Relaxed point defects in BGaO3 (R-3c)

Each is one defect in a periodic cell, named by the atoms that it adds and removes. Nearby atoms may have rearranged, and its site needn't be the most stable one. Unless it was free, the lattice is the bulk crystal's, which may come from another functional.

One O vacancy (B24Ga24O71), relaxed in HSE06:
119
Lattice="9.1356 -2.6372 4.7456 18.2713 0 0 2.2839 6.5931 9.4912" pbc="T T T"
O 2.96 0.141 1.209
O 7.535 0.122 1.195
O 12.102 0.143 1.2
O 16.667 0.125 1.189
Ga 11.426 -1.319 2.381
Ga 20.312 -1.08 2.57
B 18.387 -0.099 3.444
O 10.505 0.004 3.55
O 17.736 1.106 3.528
O 8.439 -1.189 3.562
O 13.027 -1.19 3.57
O 17.608 -1.225 3.554
O 22.094 -1.172 3.587
B 4.531 -0.003 3.577
O 5.906 0 3.567
B 9.132 -0.004 3.556
B 13.717 -0.004 3.565
O 15.095 -0.007 3.56
O 3.839 1.192 3.578
O 8.446 1.186 3.555
O 13.031 1.187 3.559
Ga 22.819 -2.632 4.739
Ga 6.85 1.311 4.747
Ga 11.426 1.323 4.743
Ga 16.032 1.287 4.736
Ga 20.61 1.405 4.841
O 10.055 -1.313 5.922
B 11.429 -1.306 5.919
O 14.615 -1.321 5.942
B 15.987 -1.326 5.936
O 19.183 -1.29 5.892
B 20.554 -1.307 5.926
O 23.744 -1.317 5.937
B 25.117 -1.324 5.934
O 7.539 -0.138 5.935
O 12.111 -0.115 5.928
O 16.683 -0.14 5.929
O 21.239 -0.113 5.925
O 9.828 1.438 5.932
O 14.406 1.437 5.927
O 18.983 1.447 5.929
O 5.257 1.452 5.939
O 7.766 2.628 5.93
B 9.138 2.626 5.933
O 12.342 2.628 5.933
B 13.717 2.625 5.928
O 16.918 2.619 5.914
B 18.287 2.637 5.927
O 5.28 3.837 5.934
O 9.823 3.815 5.931
O 14.402 3.813 5.931
O 18.971 3.823 5.936
B 4.598 2.654 5.957
O 21.493 2.67 5.972
Ga 9.153 -0.019 7.113
Ga 13.709 0.006 7.112
Ga 18.276 -0.005 7.12
Ga 22.857 -0.001 7.139
Ga 6.861 3.952 7.129
Ga 11.424 3.95 7.116
Ga 15.984 3.961 7.111
Ga 20.558 3.978 7.147
O 10.755 0.107 8.323
O 15.3 0.124 8.305
O 19.879 0.129 8.301
O 24.474 0.101 8.305
O 8.248 1.295 8.306
B 11.431 1.311 8.312
O 12.803 1.315 8.315
B 15.987 1.315 8.302
O 17.362 1.313 8.297
B 20.568 1.32 8.313
O 21.941 1.319 8.314
B 25.145 1.301 8.303
O 10.736 2.491 8.305
O 15.304 2.505 8.301
O 19.873 2.506 8.309
O 24.453 2.483 8.293
O 8.447 4.075 8.308
O 13.018 4.093 8.299
O 17.576 4.081 8.3
O 22.161 4.086 8.295
B 4.572 5.276 8.312
O 5.945 5.278 8.304
B 9.133 5.266 8.309
O 10.504 5.255 8.31
B 13.698 5.292 8.297
O 15.07 5.281 8.306
B 18.254 5.274 8.304
O 19.627 5.28 8.297
Ga 9.132 2.636 9.501
Ga 18.266 2.629 9.493
Ga 13.708 2.652 9.49
Ga 22.861 2.662 9.524
Ga 6.841 6.571 9.517
Ga 11.412 6.565 9.498
O 21.217 5.133 10.612
O 12.107 2.769 10.678
O 16.674 2.766 10.678
O 21.232 2.757 10.68
O 25.808 2.763 10.684
O 19.168 3.94 10.676
B 20.545 3.945 10.657
B 25.085 3.95 10.683
O 10.045 3.955 10.681
B 11.418 3.956 10.684
O 14.615 3.961 10.678
B 15.988 3.956 10.679
O 23.734 3.952 10.657
O 7.526 5.137 10.692
O 12.104 5.145 10.691
O 16.67 5.147 10.679
Ga 9.111 5.269 11.865
Ga 18.268 5.258 11.859
O 13.02 3.829 13.051
O 17.584 3.818 13.06
O 22.132 3.831 13.076
O 26.706 3.828 13.058
Ga 29.683 3.952 14.229
